Relaxed surfaces of RuNbO4 (Cmmm)

Miller indices refer to the conventional cell with roughly a = 6.6 Å, b = 6.6 Å, c = 3.1 Å. A slab's termination, or an adsorbate's site, needn't be the most stable one. Unless it was free, the lattice is the bulk crystal's, which may come from another functional.

A (010) slab (8 Nb, 32 O and 8 Ru atoms, net moment 11 μB), relaxed in r2SCAN with the first 20 atoms held:
48
Lattice="3.0456 0 0 0 13.2828 0 0 0 27.4101" pbc="T T F"
Ru 0 0 12.033
O 1.523 1.334 12.033
Nb 1.523 3.321 12.033
O 1.523 5.307 12.034
Ru 0 6.641 12.033
O 1.523 7.976 12.033
Nb 1.523 9.962 12.033
O 1.523 11.948 12.034
O 0 3.321 13.334
O 0 9.962 13.334
O 0 0 14.076
O 0 6.642 14.076
Nb 1.523 0 15.377
O 1.523 1.986 15.377
Ru 0 3.321 15.377
O 1.523 4.655 15.377
Nb 1.523 6.642 15.377
O 1.523 8.628 15.377
Ru 0 9.962 15.377
O 1.523 11.297 15.377
O 0 0.021 7.465
O 0 6.662 7.465
Nb 1.523 0.039 8.624
O 1.523 2.031 8.642
O 1.523 4.651 8.634
Nb 1.523 6.68 8.624
O 1.523 8.672 8.642
O 1.523 11.292 8.634
Ru 0 3.359 8.729
Ru 0 10.001 8.729
O 0 0.013 10.018
O 0 6.655 10.018
O 0 3.318 10.718
O 0 9.96 10.718
O 0 0.003 16.692
O 0 6.644 16.692
O 0 3.307 17.392
O 0 9.949 17.392
Ru 0 6.603 18.681
Ru 0 13.244 18.681
O 1.523 1.29 18.768
Nb 1.523 3.282 18.786
O 1.523 5.311 18.776
O 1.523 7.931 18.768
Nb 1.523 9.923 18.786
O 1.523 11.953 18.776
O 0 3.3 19.945
O 0 9.942 19.945

A (021) slab (10 Nb, 40 O and 10 Ru atoms, net moment 10 μB), relaxed in r2SCAN with the first 18 atoms held:
60
Lattice="5.6105 0 0 2.2505 10.7068 0 0 0 26.0372" pbc="T T F"
O 5.174 0.32 11.017
O 3.494 5.673 11.017
Ru 2.304 2.428 11.893
Ru 6.235 7.781 11.893
O 5.044 4.536 12.769
O 3.364 9.889 12.769
Nb 5.123 0.358 13.019
O 0.688 1.959 13.019
O 2.267 4.11 13.019
Nb 3.443 5.711 13.019
O 4.618 7.312 13.019
O 6.198 9.464 13.019
O 3.521 1.534 13.269
O 1.841 6.887 13.269
Ru 6.261 3.642 14.144
Ru 4.581 8.995 14.144
O 5.071 0.396 15.02
O 3.391 5.749 15.02
O 6.825 7.314 8.046
O 5.18 1.989 8.191
Ru 0.383 0.299 8.346
O 2.154 1.6 8.28
O 6.458 10.062 8.523
O 2.356 4.736 8.567
O 3.838 9.551 8.619
Nb 1.3 3.266 8.693
O 4.036 7.018 8.691
O 5.301 4.412 8.798
Nb 5.458 8.277 8.777
Ru 3.908 1.13 9.534
Ru 2.36 6.532 9.484
O 1.068 3.278 10.58
Nb 4.988 4.525 10.608
O 6.276 6.167 10.639
O 2.214 8.255 10.62
O 5.063 8.666 10.633
Nb 3.392 9.867 10.581
O 3.85 2.905 10.666
O 2.39 0.728 10.804
O 4.496 10.695 15.233
O 1.822 2.757 15.404
O 4.672 3.167 15.418
O 6.22 5.255 15.398
Nb 1.898 6.898 15.429
O 3.036 8.517 15.372
Nb 3.494 1.555 15.457
O 5.817 8.145 15.457
Ru 2.977 10.293 16.503
Ru 4.525 4.89 16.553
O 1.584 7.011 17.239
Nb 1.428 3.145 17.26
O 2.849 4.405 17.346
Nb 5.586 8.157 17.344
O 3.048 1.872 17.418
O 0.428 1.361 17.514
O 4.53 6.686 17.47
Ru 4.252 0.416 17.691
O 7.316 9.434 17.846
O 4.732 9.823 17.757
O 5.671 4.109 17.991

A (100) slab (8 Nb, 32 O and 8 Ru atoms, net moment 10.2 μB), relaxed in r2SCAN with the first 20 atoms held:
48
Lattice="3.0456 0 0 0 13.3728 0 0 0 27.4111" pbc="T T F"
Nb 1.523 0 12.045
O 0 1.3 12.045
Ru 0 3.343 12.045
O 0 5.386 12.045
Nb 1.523 6.686 12.045
O 0 7.986 12.045
Ru 0 10.029 12.045
O 0 12.072 12.045
O 1.523 3.343 13.38
O 1.523 10.029 13.38
O 1.523 0 14.031
O 1.523 6.686 14.031
Ru 0 0 15.366
O 0 2.042 15.366
Nb 1.523 3.343 15.366
O 0 4.643 15.366
Ru 0 6.686 15.366
O 0 8.729 15.366
Nb 1.523 10.029 15.366
O 0 11.329 15.366
O 1.523 0 7.451
O 1.523 6.686 7.451
O 0 2.069 8.503
O 0 4.617 8.502
O 0 8.756 8.503
O 0 11.303 8.502
Ru 0 0 8.582
Ru 0 6.686 8.582
Nb 1.523 3.343 8.838
Nb 1.523 10.03 8.838
O 1.523 -0.001 10.017
O 1.523 6.686 10.017
O 1.523 3.343 10.642
O 1.523 10.03 10.642
O 1.523 -0.001 16.769
O 1.523 6.686 16.769
O 1.523 3.343 17.394
O 1.523 10.03 17.394
Nb 1.523 -0.001 18.573
Nb 1.523 6.686 18.573
Ru 0 3.343 18.829
Ru 0 10.029 18.829
O 0 1.273 18.908
O 0 5.412 18.909
O 0 7.96 18.908
O 0 12.099 18.909
O 1.523 3.343 19.96
O 1.523 10.029 19.96

A (001) slab (8 Nb, 32 O and 8 Ru atoms, net moment 7.7 μB), relaxed in r2SCAN:
48
Lattice="4.7119 0 0 -0.0636 9.4243 0 0 0 26.9624" pbc="T T F"
O 1.69 3.194 7.136
O 2.173 6.112 7.515
Ru 0.814 4.661 8.017
O 3.74 8.586 8.738
Nb 2.21 2.616 8.825
O 3.942 3.635 8.802
Nb 2.914 6.971 8.948
O 1.092 1.12 9.004
O 0.016 6.106 9.015
Ru 0.091 0.033 10.256
O 1.527 7.939 10.26
Ru 4.63 4.675 10.449
O 3.369 1.462 10.462
O 1.482 3.365 10.557
O 3.026 5.928 10.657
O 3.777 8.468 11.799
O 0.967 0.883 11.862
Nb 2.484 2.259 11.895
Nb 2.09 7.153 11.904
O 3.895 3.717 12.027
O 0.751 5.743 12.017
O 3.176 6.12 13.445
Ru -0.057 9.403 13.388
O 3.229 1.391 13.483
O 1.451 3.321 13.479
O 1.441 8.016 13.517
Ru 4.674 4.733 13.574
O 0.786 0.995 14.936
O 3.866 8.394 14.946
Nb 2.196 2.453 15.068
O 3.713 3.829 15.1
Nb 2.526 6.984 15.058
O 0.84 5.669 15.164
O 1.591 8.209 16.306
O 3.198 1.347 16.406
Ru 0.05 0.037 16.513
O 1.312 3.25 16.501
Ru 4.589 4.679 16.706
O 3.09 6.197 16.703
O 4.6 8.031 17.948
O 3.588 3.592 17.958
Nb 1.702 7.165 18.014
Nb 2.47 2.096 18.137
O 0.738 1.078 18.16
O 0.877 5.55 18.224
Ru 3.866 0.051 18.945
O 2.443 8.024 19.447
O 2.99 1.518 19.826

A (110) slab (4 Nb, 16 O and 4 Ru atoms, net moment 4.7 μB), relaxed in r2SCAN with the first 12 atoms held:
24
Lattice="3.0456 0 0 0 4.7119 0 0 0 33.1357" pbc="T T F"
O 1.523 3.74 12.102
Ru 0 4.68 13.049
O 1.523 0.909 13.996
O 0 3.231 14.489
Nb 1.523 2.308 15.405
O 0 1.386 16.321
O 1.523 3.708 16.814
Ru 0 4.648 17.761
O 1.523 0.877 18.708
O 0 3.199 19.201
Nb 1.523 2.276 20.117
O 0 1.354 21.034
O 1.523 3.982 7.42
Ru 0 4.661 8.321
O 1.523 0.966 9.279
O 0 3.293 9.76
Nb 1.523 2.335 10.691
O 0 1.414 11.617
O 1.523 3.669 21.565
Ru 0 4.598 22.459
O 1.523 0.926 23.485
O 0 3.341 24.049
Nb 1.523 2.188 24.784
O 0 1.689 25.878

A (221) slab (12 Nb, 48 O and 12 Ru atoms, net moment 12 μB), relaxed in r2SCAN with the first 30 atoms held:
72
Lattice="7.701 0 0 -0.0389 9.4245 0 0 0 26.3265" pbc="T T F"
O 1.78 0.948 11.117
O 1.76 5.66 11.117
Ru 0 0 11.3
Ru -0.019 4.712 11.3
O 5.902 3.764 11.483
O 5.882 8.477 11.483
O 4.405 1.436 12.025
O 4.386 6.148 12.025
Nb 2.636 2.351 12.231
Nb 2.617 7.063 12.231
O 0.867 3.266 12.438
O 0.848 7.979 12.438
O 7.072 0.938 12.98
O 7.052 5.65 12.98
Ru 5.273 4.702 13.163
Ru 5.253 9.414 13.163
O 3.493 3.754 13.346
O 3.473 8.467 13.346
O 1.996 1.426 13.888
O 1.977 6.138 13.888
Nb 0.227 2.341 14.095
Nb 0.208 7.053 14.095
O 6.159 3.256 14.302
O 6.14 7.969 14.302
O 4.663 0.928 14.844
O 4.643 5.64 14.844
Ru 2.864 4.692 15.027
Ru 2.844 9.405 15.027
O 1.084 3.745 15.21
O 1.064 8.457 15.21
O 6.478 0.572 7.885
O 3.058 8.328 7.903
O 1.215 5.855 8.041
O 1.542 1.404 8.238
O 5.911 7.43 8.238
Ru 4.719 9.091 8.291
Nb 7.536 1.883 8.735
O 5.895 3.15 8.693
Nb -0.014 6.93 8.823
O 4.081 1.221 9.222
Ru 2.53 0.033 9.379
Ru 2.202 4.732 9.441
O 3.882 5.789 9.351
O 0.736 8.451 9.585
O 0.56 3.636 9.655
Nb 4.917 7.067 10.132
Nb 5.033 2.63 10.239
O 6.776 6.149 10.273
O 6.719 1.452 10.391
O 3.228 3.372 10.61
O 3.211 8.06 10.663
O 7.336 1.32 15.716
O 7.315 6.057 15.663
O 3.846 3.24 15.936
Nb 5.532 2.062 16.087
O 3.749 7.968 16.054
Nb 5.608 7.05 16.195
O 2.304 1.057 16.672
O 2.088 5.666 16.742
Ru 0.333 4.659 16.948
Ru 0.623 9.385 16.886
O 6.644 8.328 16.976
O 6.483 3.471 17.105
Nb 2.838 7.186 17.504
O 4.669 1.542 17.634
Nb 3.028 2.81 17.591
Ru 5.807 5.025 18.035
O 1.321 3.289 18.089
O 4.615 6.687 18.089
O 1.609 8.262 18.285
O 4.086 4.12 18.441
O 7.468 5.789 18.424

A (201) slab (10 Nb, 40 O and 10 Ru atoms, net moment 6.8 μB), relaxed in r2SCAN with the first 22 atoms held:
60
Lattice="5.6105 0 0 -2.3575 10.7397 0 0 0 26.4431" pbc="T T F"
O 1.59 5.343 11.879
O 3.216 10.712 11.879
O 2.74 0.414 12.099
O 1.19 2.503 12.099
Ru -0.027 4.143 12.099
O -1.244 5.784 12.099
O 2.817 7.872 12.099
Ru 1.6 9.513 12.099
O 3.967 2.944 12.32
O -0.017 8.314 12.32
Nb 1.139 0.845 13.222
Nb 2.765 6.215 13.222
O -0.064 4.116 14.124
O 1.563 9.486 14.124
O 5.148 1.276 14.344
Ru 3.931 2.917 14.344
O 2.713 4.557 14.344
O 1.164 6.646 14.344
Ru -0.053 8.287 14.344
O -1.271 9.927 14.344
O 2.314 1.717 14.564
O 3.941 7.087 14.564
O 3.265 2.423 7.389
O -0.719 7.792 7.389
O 0.493 2.712 7.704
O 4.365 5.056 7.704
O 2.119 8.082 7.704
O 0.381 10.425 7.704
Ru 1.761 1.307 7.89
Ru 3.387 6.677 7.89
Nb 4.519 3.354 8.436
Nb 0.535 8.724 8.436
O 1.468 1.089 9.731
Ru 1.557 5.318 9.749
O 3.094 6.459 9.731
Ru 3.183 10.688 9.749
O 4.334 1.584 9.828
O 2.772 3.689 9.827
O 0.35 6.954 9.828
O -1.212 9.059 9.827
O -0.031 4.14 10.075
O 1.595 9.51 10.075
Nb 2.897 2.149 10.934
Nb -1.087 7.519 10.934
Nb 1.159 5.024 15.479
Nb 2.786 10.393 15.479
O 3.671 2.721 16.381
O -0.313 8.091 16.381
Ru 2.073 1.537 16.532
Ru 3.7 6.907 16.532
O 3.394 0.009 16.631
O 0.996 3.246 16.63
O -0.59 5.379 16.631
O 2.623 8.616 16.63
O 0.542 0.405 16.893
O 2.168 5.775 16.893
Nb -0.718 3.627 17.465
Nb 0.909 8.997 17.465
O 4.623 3.427 19.142
O 0.639 8.797 19.142

A (510) slab (10 Nb, 40 O and 10 Ru atoms, net moment 13.3 μB), relaxed in r2SCAN with the first 25 atoms held:
60
Lattice="3.0456 0 0 0 17.0424 0 0 0 29.1234" pbc="T T F"
Nb 1.523 0.647 11.956
O 0 16.414 12.209
O 1.523 4.186 12.614
O 1.523 7.592 12.601
Ru 0 14.41 12.607
O 0 12.406 13.006
Nb 1.523 11.131 13.259
O 0 9.856 13.512
O 1.523 1.034 13.904
Ru 0 7.852 13.91
O 1.523 14.67 13.916
O 0 5.848 14.308
Nb 1.523 4.573 14.562
O 0 3.297 14.815
Ru 0 1.294 15.213
O 1.523 8.112 15.219
O 1.523 11.518 15.207
O 0 16.332 15.611
Nb 1.523 15.057 15.865
O 0 13.781 16.118
O 1.523 1.554 16.522
O 1.523 4.96 16.51
Ru 0 11.778 16.516
O 0 9.774 16.914
Nb 1.523 8.499 17.167
O 1.523 0.154 7.457
Ru 0 0.176 8.609
O 1.523 10.194 8.784
O 0 14.832 8.775
O 0 12.422 9.414
Nb 1.523 13.753 9.424
Ru 0 10.42 9.886
O 1.523 0.28 10.01
O 1.523 3.642 10.126
O 0 8.391 10.234
O 0 5.9 10.732
Nb 1.523 7.213 10.821
Ru 0 3.892 11.228
O 1.523 14.152 11.189
O 1.523 10.717 11.283
O 0 1.921 11.729
O 0 7.22 17.447
Ru 0 5.198 17.794
O 1.523 15.458 17.848
O 1.523 12.064 17.894
Nb 1.523 1.915 18.307
O 0 3.232 18.416
O 0 0.737 18.889
O 1.523 8.962 19.138
O 1.523 5.456 19.232
Ru 0 15.757 19.251
Nb 1.523 12.451 19.657
O 0 13.755 19.746
O 0 11.281 20.258
O 1.523 15.99 20.355
Ru 0 9.24 20.536
O 0 7.25 20.945
Nb 1.523 5.894 20.991
O 1.523 9.443 21.645
O 0 4.902 21.669

A (150) slab (10 Nb, 40 O and 10 Ru atoms, net moment 14.7 μB), relaxed in r2SCAN with the first 25 atoms held:
60
Lattice="3.0456 0 0 0 16.9365 0 0 0 29.1282" pbc="T T F"
Ru 0 14.341 11.942
O 1.523 15.649 12.206
Nb 1.523 0.66 12.598
O 0 7.427 12.634
O 0 10.829 12.561
O 1.523 2.607 12.99
Ru 0 3.915 13.253
O 1.523 5.223 13.517
O 0 0.403 13.872
Nb 1.523 7.17 13.909
O 0 13.938 13.945
O 1.523 9.118 14.301
Ru 0 10.426 14.564
O 1.523 11.734 14.828
O 0 6.914 15.183
Nb 1.523 13.681 15.22
O 0 3.512 15.256
O 1.523 15.628 15.612
Ru 0 0 15.875
O 1.523 1.308 16.139
Nb 1.523 3.255 16.531
O 0 13.424 16.494
O 0 10.023 16.567
O 1.523 5.202 16.923
Ru 0 6.511 17.186
O 0 15.234 7.467
O 1.523 10.596 7.642
Ru 0 11.659 8.024
O 1.523 13.035 8.254
Nb 1.523 14.966 8.593
O 0 4.813 8.783
O 1.523 0.045 8.997
Ru 0 1.286 9.358
O 1.523 2.606 9.535
Nb 1.523 4.578 9.913
O 0 11.344 9.988
O 0 14.743 9.975
O 1.523 6.552 10.338
Ru 0 7.83 10.667
O 1.523 9.14 10.851
O 0 0.926 11.308
O 0 4.307 11.287
Nb 1.523 11.102 11.289
O 1.523 13.029 11.69
O 1.523 7.796 17.458
O 0 3.03 17.764
Nb 1.523 9.719 17.911
O 0 16.546 17.858
O 1.523 11.707 18.324
Ru 0 12.988 18.454
O 1.523 14.275 18.773
O 0 9.487 19.062
O 0 6.157 19.188
Nb 1.523 16.207 19.215
O 1.523 1.251 19.711
Ru 0 2.498 19.947
O 0 15.966 20.346
O 1.523 3.914 20.364
Nb 1.523 5.742 20.494
O 0 6.046 21.644

A (310) slab (6 Nb, 24 O and 6 Ru atoms, net moment 8.4 μB), relaxed in r2SCAN with the first 16 atoms held:
36
Lattice="3.0456 0 0 0 10.5652 0 0 0 28.0142" pbc="T T F"
O 1.523 2.549 11.593
Nb 1.523 9.521 11.809
O 1.523 5.928 12.025
O 0 0.19 12.218
Ru 0 2.13 12.86
O 0 4.069 13.502
O 1.523 8.897 13.695
Nb 1.523 5.304 13.911
O 1.523 1.71 14.127
O 0 6.538 14.319
Ru 0 8.477 14.962
O 0 10.417 15.604
O 1.523 4.679 15.796
Nb 1.523 1.086 16.012
O 1.523 8.058 16.228
O 0 2.32 16.421
O 1.523 0.012 7.409
Ru 0 10.396 8.547
O 0 2.123 9.103
O 1.523 6.773 9.629
Nb 1.523 3.139 9.857
O 1.523 10.111 9.921
O 0 4.466 9.984
Ru 0 6.392 10.694
O 0 8.287 11.433
Ru 0 4.277 17.034
O 1.523 0.412 17.916
O 0 6.141 17.909
Nb 1.523 7.458 17.951
O 1.523 3.837 18.428
O 0 8.55 18.688
Ru 0 10.516 19.266
O 0 1.871 19.941
Nb 1.523 3.214 20.129
O 1.523 10.165 20.336
O 0 4.128 20.91

A (130) slab (6 Nb, 24 O and 6 Ru atoms, net moment 9 μB), relaxed in r2SCAN with the first 16 atoms held:
36
Lattice="3.0456 0 0 0 10.5083 0 0 0 28.0585" pbc="T T F"
O 1.523 9.689 11.616
O 0 4.862 11.864
Ru 0 8.424 12.04
O 0 1.478 12.217
O 1.523 7.159 12.465
Nb 1.523 5.276 13.097
O 1.523 3.393 13.729
O 0 9.074 13.977
Ru 0 2.128 14.153
O 0 5.69 14.33
O 1.523 0.863 14.578
Nb 1.523 9.488 15.21
O 1.523 7.605 15.842
O 0 2.778 16.09
Ru 0 6.34 16.266
O 0 9.902 16.443
O 1.523 1.079 7.302
O 0 6.971 7.72
Ru 0 0.077 7.821
O 1.523 9.251 8.225
Nb 1.523 7.376 8.802
O 1.523 5.429 9.457
O 0 0.649 9.725
Ru 0 4.242 9.963
O 0 7.773 10.147
O 1.523 2.943 10.329
Nb 1.523 1.062 10.982
O 1.523 5.105 16.688
Nb 1.523 3.262 17.388
O 1.523 1.376 18.164
O 0 6.942 18.207
Ru 0 0.159 18.523
O 0 3.665 18.486
O 1.523 9.31 19.106
Nb 1.523 7.511 19.453
O 0 7.35 20.632

A (310) slab (12 Nb, 48 O and 12 Ru atoms, net moment 17 μB), relaxed in r2SCAN with the first 26 atoms held:
72
Lattice="3.0456 0 0 0 21.1304 0 0 0 27.3893" pbc="T T F"
Ru 0 2.13 11.593
Ru 0 12.695 11.593
O 0 4.069 12.235
O 0 14.634 12.235
O 1.523 8.897 12.428
O 1.523 19.462 12.428
Nb 1.523 5.304 12.644
Nb 1.523 15.869 12.644
O 1.523 1.71 12.86
O 1.523 12.276 12.86
O 0 6.538 13.053
O 0 17.103 13.053
Ru 0 8.477 13.695
Ru 0 19.043 13.695
O 0 10.417 14.337
O 0 20.982 14.337
O 1.523 4.679 14.529
O 1.523 15.244 14.529
Nb 1.523 1.086 14.745
Nb 1.523 11.651 14.745
O 1.523 8.058 14.962
O 1.523 18.623 14.962
O 0 2.32 15.154
O 0 12.886 15.154
Ru 0 4.26 15.796
Ru 0 14.825 15.796
O 0 2.702 7.212
O 0 12.616 7.46
Ru 0 0.9 8.013
O 1.523 16.896 8.277
O 1.523 6.764 8.37
Nb 1.523 3.195 8.502
Nb 1.523 13.117 8.512
O 0 14.62 8.733
O 1.523 20.872 8.699
O 0 4.482 8.873
O 1.523 11.019 9.053
Ru 0 16.564 9.344
Ru 0 6.459 9.451
O 0 8.5 9.93
O 0 18.784 10.058
O 1.523 2.625 10.325
Nb 1.523 9.759 10.38
O 1.523 13.19 10.411
Nb 1.523 19.975 10.539
O 1.523 16.32 10.724
O 1.523 6.023 10.788
O 0 0.127 10.945
O 0 10.744 11.209
O 0 6.211 16.18
O 0 16.828 16.444
O 1.523 10.932 16.601
O 1.523 0.635 16.666
Nb 1.523 18.11 16.85
O 1.523 3.765 16.978
Nb 1.523 7.196 17.009
O 1.523 14.33 17.064
O 0 19.302 17.332
O 0 8.455 17.46
Ru 0 10.496 17.939
Ru 0 0.391 18.045
O 1.523 5.936 18.336
O 0 12.473 18.516
O 0 2.335 18.656
O 1.523 17.213 18.69
Nb 1.523 3.837 18.877
Nb 1.523 13.76 18.887
O 1.523 10.191 19.019
O 1.523 0.059 19.112
Ru 0 16.055 19.376
O 0 4.339 19.929
O 0 14.253 20.178
